Relaxed point defects in Sc2Ge2O7 (Fd-3m)

Each is one defect in a periodic cell, named by the atoms that it adds and removes. Nearby atoms may have rearranged, and its site needn't be the most stable one. Unless it was free, the lattice is the bulk crystal's, which may come from another functional.

Ge in place of one O atom (Ge17O55Sc16, charge +5, atomic moments summing to 0.7 μB), loosely relaxed in r2SCAN:
88
Lattice="0 9.6072 0 -9.6072 0 0 0 0 9.6072" pbc="T T T"
Ge -2.351 2.383 0.017
Ge -7.24 7.232 0.011
O -1.146 3.58 0.799
O -6.15 8.893 0.804
O -8.416 1.258 1.142
O -1.607 1.173 1.23
O -3.552 3.196 1.202
O -8.364 4.059 1.163
O -3.552 5.978 1.22
O -0.785 5.962 1.201
O -8.46 8 1.212
O -6.385 6.189 1.298
O -3.766 8.886 1.312
O -5.968 3.675 1.484
O -1.267 8.331 1.588
Ge -5.102 0.164 2.247
Sc -9.592 2.484 2.36
Ge -4.769 2.686 2.42
Ge -7.2 4.85 2.38
Sc -2.281 4.789 2.376
Ge -0.049 7.15 2.402
Ge -2.292 9.564 2.444
Sc -7.715 9.535 2.469
Sc -4.701 6.915 2.578
O -3.762 1.092 3.134
O -6.15 1.609 3.132
O -8.382 6.028 3.21
O -5.897 8.57 3.443
O -7.96 3.592 3.551
O -1.167 3.593 3.623
O -5.966 5.554 3.619
O -1.21 6.359 3.606
O -8.934 8.376 3.63
O -3.158 8.376 3.632
O -1.263 0.811 3.676
O -3.942 3.598 3.676
O -8.457 1.185 4.008
O -3.601 5.979 4.087
Ge -7.236 2.386 4.771
Sc -9.588 4.803 4.802
Sc -7.259 7.182 4.825
Ge -2.358 7.17 4.838
Sc -2.303 2.447 4.928
Ge -4.792 4.777 4.872
Ge -0.046 9.604 4.857
Sc -4.699 9.43 5.097
O -5.962 3.511 5.535
O -1.207 8.4 5.648
O -6.381 1.105 5.823
O -3.549 1.18 6.034
O -0.784 1.197 6.045
O -8.386 3.198 5.981
O -3.59 3.995 6.048
O -8.384 6.023 5.981
O -5.632 5.961 6.048
O -1.569 5.982 6.025
O -3.597 7.924 6.034
O -8.38 8.795 5.979
O -1.188 3.588 6.413
O -5.964 8.389 6.456
Ge -7.198 0.02 7.158
Sc -2.277 0.024 7.218
Ge -9.584 2.415 7.188
Sc -4.748 2.47 7.177
Sc -7.196 4.817 7.178
Ge -2.374 4.788 7.217
Ge -4.792 7.135 7.234
Sc -9.591 7.199 7.2
O -8.364 1.235 7.947
O -3.589 5.957 8.011
O -5.968 0.914 8.336
O -1.147 1.6 8.427
O -8.806 3.626 8.379
O -3.153 3.58 8.426
O -5.993 3.652 8.354
O -1.188 5.591 8.418
O -3.942 8.326 8.417
O -1.164 8.382 8.413
O -7.955 8.458 8.418
O -5.959 6.472 8.501
O -3.553 1.198 8.814
O -8.389 6.025 8.807
Ge -4.768 9.586 9.325
Sc -9.588 0.038 9.519
Sc -7.351 2.542 9.465
Sc -4.748 4.832 9.535
Ge -9.584 4.818 9.59
Sc -2.3 7.076 9.559

Ge in place of one O atom (Ge17O55Sc16, charge -1, atomic moments summing to 0.9 μB), loosely relaxed in r2SCAN:
88
Lattice="0 9.6072 0 -9.6072 0 0 0 0 9.6072" pbc="T T T"
Sc -2.354 7.09 0.048
Sc -9.53 9.576 0.027
O -6.219 8.598 0.68
O -1.164 3.638 0.766
O -3.76 8.133 0.924
O -8.241 1.207 1.193
O -1.334 1.247 1.151
O -3.486 3.195 1.213
O -8.386 4.037 1.168
O -3.575 5.797 1.234
O -0.784 6.006 1.195
O -6.395 6.057 1.223
O -8.451 7.971 1.209
O -6.013 3.59 1.473
O -1.196 8.396 1.574
Ge -4.458 0.351 2.057
Ge -2.25 0.04 2.357
Sc -9.53 2.371 2.432
Ge -4.805 2.587 2.447
Sc -2.374 4.712 2.368
Ge -7.204 4.819 2.386
Ge -0.017 7.182 2.415
Sc -4.726 7.186 2.463
Sc -7.213 9.511 2.497
O -8.419 6 3.187
O -6.216 1.72 3.414
O -4.03 3.823 3.483
O -1.195 0.822 3.606
O -1.178 3.544 3.622
O -8.036 3.624 3.587
O -6.057 5.549 3.635
O -1.193 6.369 3.616
O -8.869 8.398 3.61
O -3.064 8.395 3.599
O -6.096 8.259 3.746
O -3.754 1.452 3.875
O -8.451 1.192 4.039
O -3.65 6.068 4.05
Ge -7.218 2.403 4.782
Ge -4.813 4.828 4.805
Sc -0.026 4.8 4.778
Sc -7.25 7.166 4.846
Ge -2.393 7.198 4.808
Sc -4.733 9.545 4.826
Ge -0.02 9.595 4.825
Sc -2.364 2.356 4.914
O -5.976 3.569 5.563
O -1.199 8.396 5.637
O -3.657 7.956 5.929
O -6.396 1.175 5.952
O -0.788 1.209 5.999
O -8.385 3.201 6
O -3.601 4.014 5.985
O -8.468 5.975 6.034
O -5.644 5.964 6.042
O -1.627 6.004 6.009
O -8.424 8.821 6.009
O -3.578 1.173 6.214
O -1.177 3.631 6.424
O -6.066 8.368 6.456
Ge -7.205 0.014 7.19
Ge -9.6 2.415 7.175
Sc -4.793 2.428 7.177
Sc -7.194 4.832 7.177
Ge -2.406 4.806 7.203
Ge -4.814 7.203 7.175
Sc -0.032 7.23 7.205
Sc -2.375 0.038 7.296
O -8.389 1.232 7.97
O -3.6 6.028 7.995
O -4.039 8.538 8.164
O -6.015 0.927 8.422
O -1.167 1.635 8.368
O -8.81 3.616 8.391
O -3.188 3.609 8.4
O -6.021 3.651 8.361
O -1.177 5.585 8.38
O -5.975 6.448 8.438
O -8.038 8.421 8.385
O -1.181 8.388 8.462
O -3.489 1.189 8.822
O -8.385 6.008 8.807
Ge -4.804 9.551 9.423
Sc -7.35 2.523 9.484
Ge -2.335 2.405 9.605
Ge -9.598 4.831 9.594
Sc -4.794 4.84 9.58
Ge -7.219 7.227 9.605

Ge in place of one O atom (Ge17O55Sc16, charge -3, atomic moments summing to 0.8 μB), loosely relaxed in r2SCAN:
88
Lattice="0 9.6072 0 -9.6072 0 0 0 0 9.6072" pbc="T T T"
Sc -9.534 0.024 0.037
Sc -2.328 7.08 0.032
Ge -7.22 7.197 0.004
O -1.179 3.651 0.744
O -6.138 8.445 0.71
O -3.61 8.094 0.95
O -1.374 1.263 1.132
O -8.128 1.165 1.238
O -3.507 3.263 1.16
O -8.409 4.034 1.168
O -3.607 5.782 1.242
O -6.415 5.993 1.207
O -0.788 6.009 1.194
O -8.417 7.948 1.249
O -6.043 3.577 1.513
O -1.155 8.434 1.6
Ge -4.504 0.449 1.95
Sc -2.383 4.711 2.35
Ge -2.301 0.041 2.358
Sc -9.531 2.355 2.379
Ge -4.81 2.586 2.441
Ge -7.216 4.798 2.392
Ge -0.021 7.189 2.42
Sc -4.718 7.256 2.377
Sc -7.237 9.47 2.531
O -8.451 5.961 3.187
O -4.029 3.796 3.499
O -1.137 0.792 3.555
O -6.12 1.689 3.577
O -8.03 3.586 3.582
O -1.18 3.562 3.615
O -1.21 6.382 3.609
O -3.086 8.403 3.584
O -6.09 5.535 3.654
O -8.842 8.348 3.658
O -6.054 8.255 3.75
O -3.574 1.411 3.905
O -3.663 6.067 4.037
O -8.409 1.151 4.06
Sc -4.724 0.029 4.749
Ge -7.217 2.396 4.812
Ge -4.82 4.83 4.8
Sc -0.019 4.804 4.757
Ge -2.421 7.207 4.798
Ge -0.022 9.59 4.816
Sc -2.345 2.386 4.929
Sc -7.209 7.154 4.86
O -5.992 3.591 5.597
O -1.216 8.404 5.62
O -3.669 7.975 5.928
O -6.418 1.195 6.021
O -0.794 1.215 5.988
O -8.406 3.203 5.986
O -3.599 4.028 5.975
O -8.467 5.981 6.028
O -5.635 5.977 6.03
O -1.633 6.02 5.996
O -8.457 8.82 6.045
O -3.616 1.175 6.224
O -1.172 3.653 6.423
O -6.101 8.35 6.466
Ge -7.221 0.008 7.21
Sc -4.801 2.41 7.218
Ge -0.001 2.425 7.173
Sc -7.196 4.814 7.194
Ge -2.409 4.826 7.188
Ge -4.821 7.213 7.173
Sc -0.027 7.252 7.2
Sc -2.392 0.056 7.291
O -8.418 1.23 7.97
O -3.597 6.046 7.984
O -4.049 8.535 8.182
O -1.187 1.657 8.349
O -6.054 0.893 8.437
O -6.009 3.646 8.374
O -3.187 3.641 8.377
O -8.822 3.653 8.352
O -1.171 5.588 8.362
O -5.99 6.419 8.417
O -8.037 8.424 8.419
O -1.19 8.395 8.44
O -3.515 1.248 8.747
O -8.403 6.019 8.806
Ge -4.817 9.563 9.422
Sc -7.39 2.501 9.502
Ge -2.359 2.425 9.583
Ge -9.603 4.83 9.584
Sc -4.796 4.809 9.598

Ge in place of one Sc atom (Ge17O56Sc15, charge +1), loosely relaxed in r2SCAN:
88
Lattice="0 9.6072 0 -9.6072 0 0 0 0 9.6072" pbc="T T T"
Ge -4.774 0 0.002
Ge -2.456 2.474 0.001
Ge -0.009 4.815 0.002
Sc -4.885 4.764 0.066
Ge -0.529 0.234 0.248
O -1.253 3.652 0.807
O -5.968 8.389 0.774
O -8.688 1.034 1.033
O -5.662 1.191 1.178
O -1.747 1.235 1.243
O -3.662 3.2 1.194
O -8.457 4.001 1.237
O -6.389 5.977 1.196
O -3.602 5.998 1.177
O -0.808 6.069 1.168
O -3.58 8.804 1.218
O -8.301 7.908 1.262
O -6.03 3.607 1.611
O -1.095 8.568 1.617
Sc -7.259 9.481 2.298
Ge -4.858 2.397 2.397
Ge -7.215 4.808 2.404
Sc -2.42 4.825 2.424
Ge -9.579 7.208 2.389
Sc -4.79 7.199 2.401
Sc -9.527 2.5 2.486
Ge -2.462 9.604 2.481
O -3.67 1.191 3.204
O -8.428 5.984 3.229
O -6.045 1.604 3.591
O -7.995 3.588 3.586
O -4.022 3.592 3.595
O -1.195 3.62 3.622
O -6.016 5.6 3.608
O -1.226 6.465 3.551
O -8.822 8.419 3.602
O -6.029 8.41 3.556
O -3.214 8.386 3.629
O -1.265 0.801 3.664
O -8.466 1.239 4
O -3.607 5.997 4
Ge -0.011 0.001 4.817
Sc -4.879 0.057 4.766
Ge -7.218 2.401 4.805
Sc -2.416 2.415 4.825
Ge -4.805 4.796 4.797
Sc -7.19 7.19 4.787
Ge -2.394 7.185 4.814
Sc -0.026 4.847 4.85
O -6.015 3.603 5.595
O -1.184 8.377 5.647
O -1.607 5.917 5.923
O -6.386 1.191 5.968
O -3.599 1.174 6.001
O -8.428 3.228 5.984
O -3.61 3.995 6.001
O -8.397 6.041 6.041
O -5.589 5.995 6.004
O -3.549 7.975 6.043
O -8.388 8.826 5.994
O -0.806 1.161 6.077
O -5.959 8.406 6.362
O -1.226 3.544 6.468
Sc -2.433 9.53 7.131
Ge -9.576 2.386 7.21
Sc -4.787 2.407 7.193
Sc -7.183 4.793 7.19
Ge -2.394 4.806 7.187
Ge -4.797 7.194 7.198
Ge -7.162 9.594 7.18
Sc -9.424 7.316 7.309
O -8.29 1.264 7.901
O -3.554 6.031 7.976
O -7.871 8.325 8.323
O -5.959 0.772 8.38
O -8.823 3.6 8.421
O -6.028 3.555 8.409
O -3.21 3.616 8.386
O -1.191 5.637 8.384
O -5.964 6.365 8.411
O -3.98 8.397 8.409
O -1.091 1.605 8.571
O -1.075 8.599 8.611
O -3.569 1.204 8.805
O -8.392 5.996 8.827
Sc -7.258 2.288 9.468
Sc -2.436 7.113 9.523
Ge -7.169 7.185 9.597

One Sc vacancy (Ge32O112Sc31, charge -3), relaxed in r2SCAN:
175
Lattice="-9.6072 0 9.6072 0 9.6072 9.6072 -9.6072 9.6072 0" pbc="T T T"
Ge -2.4 2.401 0
Sc -4.803 4.804 0
Ge -7.206 7.207 0
O -3.626 3.228 1.194
O -6.379 5.981 1.194
O -1.717 1.311 1.311
O -8.297 7.89 1.311
Sc -0.064 2.309 2.307
Sc -7.301 9.542 2.308
Ge -2.4 0.001 2.401
Ge -4.799 2.403 2.402
Ge -7.205 4.808 2.402
Sc -2.396 4.795 2.401
Ge -9.607 7.207 2.401
Sc -4.813 7.212 2.401
O -3.626 1.194 3.228
O -8.413 5.981 3.228
O -4.011 3.606 3.605
O -1.204 3.603 3.602
O -6.001 5.597 3.605
O -8.828 8.39 3.63
O -6.006 8.403 3.602
O -10.824 10.387 3.63
O -3.6 6.007 4.005
O -8.414 10.8 4.033
Sc -4.803 0.001 4.804
Ge -7.204 2.403 4.808
Sc -2.396 2.402 4.794
Sc -9.607 4.804 4.804
Ge -4.795 4.812 4.811
Sc 0.001 4.804 4.804
Sc -7.205 7.211 4.795
Ge -2.396 7.211 4.82
Ge -9.605 9.61 4.813
Sc -4.803 9.608 4.804
O -6.001 3.606 5.596
O -10.809 8.406 5.603
O -6.378 1.194 5.98
O -8.413 3.229 5.98
O -3.6 4.006 6.007
O -11.22 6.019 6.019
O -8.406 6.012 6.012
O -5.602 6.007 6.007
O -1.615 5.985 5.985
O -13.195 7.994 6.019
O -3.622 7.991 5.985
O -8.414 8.808 6.021
O -13.202 10.808 6.012
O -10.406 10.8 6.021
O -6.415 10.811 6.011
O -8.403 12.799 6.011
O -6.011 8.404 6.416
O -10.81 13.204 6.416
Ge -7.206 0 7.206
Ge -9.606 2.402 7.206
Sc -4.812 2.402 7.21
Sc -7.206 4.795 7.211
Ge -2.396 4.82 7.211
Sc -9.611 7.202 7.202
Ge -4.787 7.211 7.211
Sc -12.012 9.603 7.202
Ge -7.205 9.608 7.206
Ge -9.607 12.01 7.206
O -8.295 1.312 7.889
O -13.195 6.019 7.994
O -3.622 5.985 7.991
O -8.413 10.802 7.999
O -1.28 8.328 8.327
O -8.828 3.631 8.39
O -6.005 3.602 8.403
O -10.809 5.604 8.406
O -6.01 6.416 8.404
O -13.611 8.406 8.406
O -10.806 8.41 8.409
O -7.998 8.414 8.413
O -4.032 8.415 8.416
O -15.584 10.386 8.39
O -6.02 10.407 8.415
O -10.8 11.216 8.414
O -12.798 13.204 8.404
O -8.807 13.194 8.415
O -6.011 13.203 8.407
O -10.799 15.183 8.415
O -8.414 6.021 8.808
O -13.193 10.8 8.808
O -3.629 10.825 8.829
O -8.39 15.586 8.829
Sc -7.298 2.306 9.542
Ge -9.605 4.813 9.609
Sc -4.803 4.804 9.608
Sc -12.012 7.202 9.603
Ge -7.205 7.206 9.607
Ge -14.401 9.609 9.609
Sc -9.607 9.608 9.607
Ge -4.812 9.606 9.606
Ge -12.009 12.01 9.607
Sc -7.201 12.014 9.612
Ge -9.608 14.403 9.606
Sc -11.915 16.909 9.673
O -10.824 3.63 10.386
O -15.584 8.39 10.386
O -6.02 8.415 10.407
O -10.799 13.194 10.406
O -8.415 4.033 10.8
O -13.202 6.012 10.808
O -10.406 6.021 10.8
O -6.415 6.012 10.811
O -8.413 7.999 10.801
O -13.193 8.808 10.8
O -3.629 8.829 10.825
O -15.181 10.801 10.799
O -11.215 10.802 10.801
O -8.408 10.806 10.806
O -5.603 10.81 10.809
O -13.203 12.799 10.81
O -8.405 13.612 10.809
O -13.208 15.613 10.812
O -10.385 15.585 10.825
O -17.934 10.888 10.888
O -10.801 8.414 11.216
O -15.591 13.23 11.224
O -6.018 13.197 11.221
O -10.918 17.904 11.326
Ge -9.607 7.206 12.009
Ge -12.009 9.608 12.009
Sc -7.201 9.612 12.013
Ge -14.426 12.004 12.004
Sc -9.602 12.014 12.013
Ge -16.817 14.396 12.004
Sc -12.008 14.421 12.004
Sc -14.401 16.814 12.004
O -8.403 6.012 12.799
O -13.203 10.811 12.799
O -10.81 6.417 13.204
O -12.798 8.405 13.203
O -8.807 8.415 13.194
O -6.012 8.408 13.203
O -10.799 10.407 13.194
O -15.591 11.224 13.23
O -6.018 11.222 13.196
O -17.598 13.23 13.23
O -13.612 13.208 13.208
O -10.807 13.203 13.203
O -7.993 13.196 13.196
O -15.613 15.21 13.208
O -10.8 15.987 13.235
O -12.835 18.021 13.234
O -8.405 10.81 13.611
O -13.212 15.61 13.619
Ge -9.608 9.606 14.402
Ge -16.817 12.004 14.395
Sc -12.008 12.004 14.42
Ge -14.418 14.404 14.404
Sc -16.817 16.814 14.42
Ge -12.009 16.813 14.407
O -10.799 8.415 15.182
O -15.613 13.208 15.209
O -8.389 8.829 15.584
O -13.207 10.812 15.613
O -10.385 10.825 15.584
O -13.212 13.619 15.609
O -18.009 15.613 15.613
O -15.202 15.61 15.609
O -10.8 13.235 15.986
O -15.587 18.021 15.986
Sc -14.401 12.004 16.814
Sc -16.817 14.421 16.814
Ge -12.009 14.407 16.812
Ge -14.414 16.813 16.812
Sc -11.912 9.674 16.907
Sc -19.149 16.907 16.908
O -10.917 11.326 17.904
O -17.496 17.904 17.903
O -12.834 13.234 18.021
O -15.587 15.987 18.021
